Relaxed structures: F-43m InAs(111)A on P63mc CdS(0001)B

4 cells of InAs(111)A on 4 of CdS(0001)B, with [1-10] along [11-20]; the film is strained by −3.6% and −3.6% in the plane and +2.5% along its normal. The learned potential PET-MAD placed the film on the substrate, for up to three pairs of terminations. DFT then relaxed up to 6 Å on each side of the interface, with the rest of the substrate held and the rest of the film rigid, and the same atoms of each slab alone.

The interface (28 As, 28 Cd, 28 In and 28 S atoms), relaxed in r2SCAN+rVV10:
112
Lattice="8.2985 0 0 4.1492 7.1867 0 0 0 61.44" pbc="T T F"
S 6.231 3.59 6.658
Cd 4.374 4.672 8.148
Cd 8.091 4.669 8.142
Cd 6.233 1.442 8.156
S 10.378 5.995 8.744
Cd 2.078 1.209 9.177
S 4.162 2.407 9.31
S 8.299 2.41 9.316
S 6.234 5.991 9.308
Cd 10.372 5.987 11.417
Cd 4.175 2.408 11.825
Cd 8.274 2.408 11.828
Cd 6.224 5.958 11.822
S 2.075 1.198 12.552
S 6.224 1.198 12.552
S 4.149 4.791 12.552
S 8.299 4.791 12.552
Cd 2.075 1.198 15.093
Cd 6.224 1.198 15.093
Cd 4.149 4.791 15.093
Cd 8.299 4.791 15.093
S 4.149 2.396 15.933
S 8.298 2.396 15.933
S 6.224 5.989 15.933
S 10.373 5.989 15.933
Cd 4.149 2.396 18.474
Cd 8.298 2.396 18.474
Cd 6.224 5.989 18.474
Cd 10.373 5.989 18.474
S 2.075 1.198 19.313
S 6.224 1.198 19.313
S 4.149 4.791 19.313
S 8.299 4.791 19.313
Cd 2.075 1.198 21.854
Cd 6.224 1.198 21.854
Cd 4.149 4.791 21.854
Cd 8.299 4.791 21.854
S 4.149 2.396 22.694
S 8.298 2.396 22.694
S 6.224 5.989 22.694
S 10.373 5.989 22.694
Cd 4.143 2.382 25.219
Cd 8.313 2.383 25.219
Cd 6.229 5.993 25.219
Cd 10.379 5.982 25.245
S 6.23 1.212 26.037
S 4.174 4.774 26.037
S 8.288 4.775 26.038
S 2.081 1.191 26.116
Cd 2.092 1.19 28.647
Cd 6.245 1.179 28.57
Cd 4.165 4.788 28.57
Cd 8.335 4.793 28.571
As 10.4 5.982 29.413
S 4.178 2.392 29.484
S 8.304 2.397 29.482
S 6.246 5.966 29.482
In 10.393 5.977 31.94
In 4.187 2.393 31.998
In 8.297 2.396 31.998
In 6.243 5.953 31.998
As 2.093 1.185 32.909
As 6.243 1.171 32.959
As 4.156 4.785 32.958
As 8.334 4.788 32.959
In 2.09 1.182 35.55
In 6.239 1.187 35.571
In 4.169 4.772 35.571
In 8.309 4.772 35.571
As 2.091 3.578 36.538
As 6.24 3.578 36.538
As 4.165 7.171 36.538
As 8.315 7.171 36.538
In 2.091 3.577 39.165
In 6.24 3.577 39.165
In 4.165 7.171 39.165
In 8.315 7.171 39.165
As 4.165 2.38 40.139
As 8.315 2.38 40.139
As 6.24 5.973 40.139
As 10.389 5.973 40.139
In 4.165 2.38 42.767
In 8.315 2.38 42.767
In 6.24 5.973 42.767
In 10.389 5.973 42.767
As 2.091 1.182 43.741
As 6.24 1.182 43.741
As 4.165 4.775 43.741
As 8.315 4.775 43.741
In 2.091 1.182 46.369
In 6.24 1.182 46.369
In 4.165 4.775 46.369
In 8.315 4.775 46.369
As 2.091 3.578 47.343
As 6.24 3.578 47.343
As 4.165 7.171 47.343
As 8.315 7.171 47.343
In 2.088 3.575 49.97
In 6.238 3.582 49.969
In 4.177 7.159 49.97
In 8.305 7.16 49.969
As 6.242 5.965 50.923
As 4.18 2.365 50.956
As 8.298 2.364 50.955
As 10.391 5.989 50.96
In 6.243 5.971 53.542
In 3.82 2.576 53.557
In 8.672 2.582 53.551
In 10.39 5.559 53.558
As 2.09 1.098 54.793
As 4.239 4.812 54.794
As 8.246 4.809 54.793

The strained slab of F-43m InAs(111)A alone (28 As and 28 In atoms), relaxed in r2SCAN+rVV10:
56
Lattice="8.2985 0 0 4.1492 7.1867 0 0 0 38.4" pbc="T T F"
As 6.263 1.19 6.752
In 4.517 2.197 8.623
In 8.002 2.197 8.626
In 10.411 6.359 8.621
In 6.255 5.981 9.322
As 2.115 1.349 9.53
As 4.043 4.699 9.527
As 8.47 4.709 9.53
As 6.262 1.187 10.257
In 2.1 1.213 12.276
In 4.148 4.762 12.277
In 8.349 4.764 12.277
In 6.249 1.184 12.715
As 2.1 3.58 13.36
As 6.25 3.58 13.36
As 4.175 7.173 13.36
As 8.324 7.173 13.36
In 2.1 3.579 15.987
In 6.249 3.579 15.987
In 4.175 7.173 15.987
In 8.324 7.173 15.987
As 4.175 2.382 16.961
As 8.324 2.382 16.961
As 6.25 5.975 16.961
As 10.399 5.975 16.961
In 4.175 2.382 19.589
In 8.324 2.382 19.589
In 6.249 5.975 19.589
In 10.399 5.975 19.589
As 2.1 1.184 20.563
As 6.25 1.184 20.563
As 4.175 4.778 20.563
As 8.324 4.778 20.563
In 2.1 1.184 23.191
In 6.249 1.184 23.191
In 4.175 4.777 23.191
In 8.324 4.777 23.191
As 2.1 3.58 24.165
As 6.25 3.58 24.165
As 4.175 7.173 24.165
As 8.324 7.173 24.165
In 2.098 3.577 26.792
In 6.248 3.584 26.791
In 4.187 7.161 26.792
In 8.314 7.162 26.791
As 6.252 5.968 27.745
As 4.19 2.368 27.777
As 8.308 2.366 27.777
As 10.401 5.992 27.782
In 3.829 2.578 30.379
In 8.681 2.584 30.373
In 10.4 5.561 30.38
In 6.253 5.974 30.364
As 2.1 1.101 31.615
As 4.249 4.814 31.616
As 8.256 4.811 31.615

The interface (28 As, 28 Cd, 28 In and 28 S atoms), relaxed in r2SCAN+rVV10:
112
Lattice="8.2985 0 0 4.1492 7.1867 0 0 0 60.48" pbc="T T F"
S 6.235 0.998 6.838
Cd 4.296 2.491 6.792
Cd 8.172 2.491 6.793
S 3.968 4.913 6.847
Cd 6.229 5.843 6.798
S 2.083 1.212 6.9
S 8.49 4.913 6.85
Cd 6.229 1.141 9.357
Cd 4.1 4.825 9.367
Cd 8.352 4.825 9.369
Cd 2.08 1.206 9.48
S 4.177 2.412 10.236
S 8.28 2.411 10.236
S 6.226 5.973 10.237
S 10.375 5.995 10.302
Cd 4.149 2.396 12.788
Cd 8.298 2.396 12.788
Cd 6.224 5.989 12.788
Cd 10.373 5.989 12.788
S 2.075 1.198 13.628
S 6.224 1.198 13.628
S 4.149 4.791 13.628
S 8.299 4.791 13.628
Cd 2.075 1.198 16.168
Cd 6.224 1.198 16.168
Cd 4.149 4.791 16.168
Cd 8.299 4.791 16.168
S 4.149 2.396 17.008
S 8.298 2.396 17.008
S 6.224 5.989 17.008
S 10.373 5.989 17.008
Cd 4.149 2.396 19.549
Cd 8.298 2.396 19.549
Cd 6.224 5.989 19.549
Cd 10.373 5.989 19.549
S 2.075 1.198 20.388
S 6.224 1.198 20.388
S 4.149 4.791 20.388
S 8.299 4.791 20.388
Cd 2.075 1.198 22.929
Cd 6.224 1.198 22.929
Cd 4.149 4.791 22.929
Cd 8.299 4.791 22.929
S 4.148 2.388 23.751
S 8.297 2.396 23.776
S 6.229 5.992 23.75
S 10.366 5.992 23.751
Cd 4.141 2.386 26.289
Cd 8.292 2.404 26.311
Cd 6.236 6.009 26.288
Cd 10.349 6.008 26.289
S 4.145 4.802 26.977
S 2.069 1.208 27.168
S 6.218 1.208 27.167
S 8.294 4.8 27.167
Cd 4.147 4.806 29.497
In 2.017 1.237 29.758
In 6.256 1.232 29.755
In 8.293 4.743 29.757
As 4.136 0.007 30.549
As 2.141 3.646 30.561
As 6.151 3.638 30.562
As 4.137 7.125 30.563
In 4.135 0.012 33.188
In 8.284 0.018 33.176
In 6.215 3.602 33.176
In 10.357 3.604 33.174
As 4.137 2.411 34.15
As 6.208 5.999 34.148
As 10.363 6 34.15
As 8.288 2.409 34.155
In 4.126 2.403 36.773
In 8.275 2.403 36.773
In 6.2 5.996 36.773
In 10.35 5.996 36.773
As 2.051 1.205 37.747
As 6.201 1.205 37.747
As 4.126 4.799 37.747
As 8.275 4.799 37.747
In 2.051 1.205 40.375
In 6.201 1.205 40.375
In 4.126 4.798 40.375
In 8.275 4.798 40.375
As 4.126 0.008 41.349
As 8.275 0.008 41.349
As 6.201 3.601 41.349
As 10.35 3.601 41.349
In 4.126 0.007 43.977
In 8.275 0.007 43.977
In 6.2 3.601 43.977
In 10.35 3.601 43.977
As 4.126 2.403 44.951
As 8.275 2.403 44.951
As 6.201 5.997 44.951
As 10.35 5.997 44.951
In 4.126 2.403 47.579
In 8.275 2.403 47.579
In 6.2 5.996 47.579
In 10.35 5.996 47.579
As 6.201 1.205 48.31
As 2.052 1.205 48.616
As 4.125 4.798 48.615
As 8.277 4.798 48.615
In 6.211 1.204 50.798
In 2.054 1.341 51.309
In 3.998 4.723 51.306
In 8.397 4.716 51.309
As 4.211 0.045 52.127
As 8.201 0.047 52.138
As 6.197 3.505 52.135
As 10.351 3.594 52.575
In 6.197 1.2 53.696

The strained slab of F-43m InAs(111)A alone (28 As and 28 In atoms), relaxed in r2SCAN+rVV10:
56
Lattice="8.2985 0 0 4.1492 7.1867 0 0 0 38.4" pbc="T T F"
In 1.875 1.349 7.557
In 6.369 1.31 7.559
As 5.856 3.801 7.643
As 2.478 3.856 7.636
In 8.304 4.588 7.557
As 4.12 6.807 7.643
As 4.117 0.011 7.708
In 8.289 0.011 10.301
In 6.205 3.622 10.301
In 10.396 3.635 10.298
In 4.133 0.02 10.381
As 4.147 2.427 11.328
As 8.303 2.426 11.289
As 6.202 6.004 11.329
As 10.374 6.015 11.328
In 4.137 2.417 13.939
In 8.286 2.417 13.939
In 6.212 6.011 13.939
In 10.361 6.011 13.939
As 2.062 1.22 14.914
As 6.212 1.22 14.914
As 4.137 4.813 14.914
As 8.286 4.813 14.914
In 2.062 1.219 17.541
In 6.212 1.219 17.541
In 4.137 4.813 17.541
In 8.286 4.813 17.541
As 4.137 0.022 18.516
As 8.286 0.022 18.516
As 6.212 3.615 18.516
As 10.361 3.615 18.516
In 4.137 0.022 21.143
In 8.286 0.022 21.143
In 6.212 3.615 21.143
In 10.361 3.615 21.143
As 4.137 2.418 22.118
As 8.286 2.418 22.118
As 6.212 6.011 22.118
As 10.361 6.011 22.118
In 4.137 2.417 24.745
In 8.286 2.417 24.745
In 6.212 6.011 24.745
In 10.361 6.011 24.745
As 6.212 1.219 25.477
As 2.063 1.22 25.783
As 4.136 4.813 25.781
As 8.289 4.812 25.781
In 6.222 1.218 27.964
In 2.065 1.355 28.476
In 4.009 4.737 28.473
In 8.408 4.73 28.476
As 4.222 0.059 29.294
As 8.212 0.061 29.304
As 6.208 3.519 29.302
As 10.362 3.608 29.741
In 6.208 1.215 30.863

The interface (28 As, 28 Cd, 28 In and 28 S atoms), relaxed in r2SCAN+rVV10:
112
Lattice="8.2985 0 0 4.1492 7.1867 0 0 0 60.48" pbc="T T F"
Cd 4.296 2.491 6.549
Cd 8.172 2.491 6.55
S 6.235 0.998 6.595
S 3.968 4.913 6.604
S 8.49 4.913 6.607
Cd 6.229 5.843 6.555
S 2.083 1.212 6.657
Cd 6.229 1.141 9.114
Cd 4.1 4.825 9.124
Cd 8.352 4.825 9.126
Cd 2.08 1.206 9.237
S 4.177 2.412 9.993
S 8.28 2.411 9.993
S 6.226 5.973 9.994
S 10.375 5.995 10.059
Cd 4.149 2.396 12.545
Cd 8.298 2.396 12.545
Cd 6.224 5.989 12.545
Cd 10.373 5.989 12.545
S 2.075 1.198 13.385
S 6.224 1.198 13.385
S 4.149 4.791 13.385
S 8.299 4.791 13.385
Cd 2.075 1.198 15.925
Cd 6.224 1.198 15.925
Cd 4.149 4.791 15.925
Cd 8.299 4.791 15.925
S 4.149 2.396 16.765
S 8.298 2.396 16.765
S 6.224 5.989 16.765
S 10.373 5.989 16.765
Cd 4.149 2.396 19.306
Cd 8.298 2.396 19.306
Cd 6.224 5.989 19.306
Cd 10.373 5.989 19.306
S 2.075 1.198 20.145
S 6.224 1.198 20.145
S 4.149 4.791 20.145
S 8.299 4.791 20.145
Cd 2.075 1.198 22.686
Cd 6.224 1.198 22.686
Cd 4.149 4.791 22.686
Cd 8.299 4.791 22.686
S 6.232 5.987 23.407
S 8.291 2.398 23.537
S 10.362 5.99 23.506
S 4.145 2.389 23.593
Cd 6.468 5.865 25.874
Cd 10.282 5.835 26.035
Cd 8.371 2.48 26.08
Cd 4.018 2.407 26.168
S 4.208 4.85 26.728
S 2.014 1.072 26.898
S 6.182 1.176 26.877
S 8.316 4.755 27.129
Cd 4.933 6.578 28.462
As 6.812 0.701 29.019
In 5.744 6.041 30.908
In 7.543 2.308 31.036
In 9.874 6.42 31.027
In 3.426 2.599 31.623
As 9.53 3.887 31.813
As 3.532 0.106 32.13
As 5.657 3.733 32.116
As 7.895 0.023 32.231
In 9.654 3.801 34.607
In 3.449 0.193 34.741
In 5.526 3.791 34.731
In 7.583 0.204 34.766
As 1.369 1.396 35.688
As 5.518 1.396 35.688
As 3.444 4.989 35.688
As 7.593 4.989 35.688
In 1.369 1.397 38.316
In 5.518 1.397 38.316
In 3.444 4.99 38.316
In 7.593 4.99 38.316
As 3.444 2.594 39.291
As 7.593 2.594 39.291
As 5.518 6.187 39.291
As 9.668 6.187 39.291
In 3.444 2.594 41.918
In 7.593 2.594 41.918
In 5.518 6.188 41.918
In 9.668 6.188 41.918
As 3.444 0.198 42.892
As 7.593 0.198 42.892
As 5.518 3.792 42.892
As 9.668 3.792 42.892
In 3.444 0.199 45.52
In 7.593 0.199 45.52
In 5.518 3.792 45.52
In 9.668 3.792 45.52
As 1.369 1.396 46.494
As 5.518 1.396 46.494
As 3.444 4.989 46.494
As 7.593 4.989 46.494
In 1.381 1.408 49.121
In 5.508 1.407 49.12
In 3.442 4.985 49.12
In 7.591 4.992 49.121
As 3.446 2.602 50.074
As 7.595 2.578 50.111
As 5.502 6.203 50.106
As 9.683 6.202 50.106
In 3.447 2.596 52.693
In 7.594 3.008 52.709
In 5.876 5.986 52.702
In 9.322 5.992 52.708
As 3.443 0.282 53.944
As 5.45 3.758 53.944
As 9.742 3.756 53.945
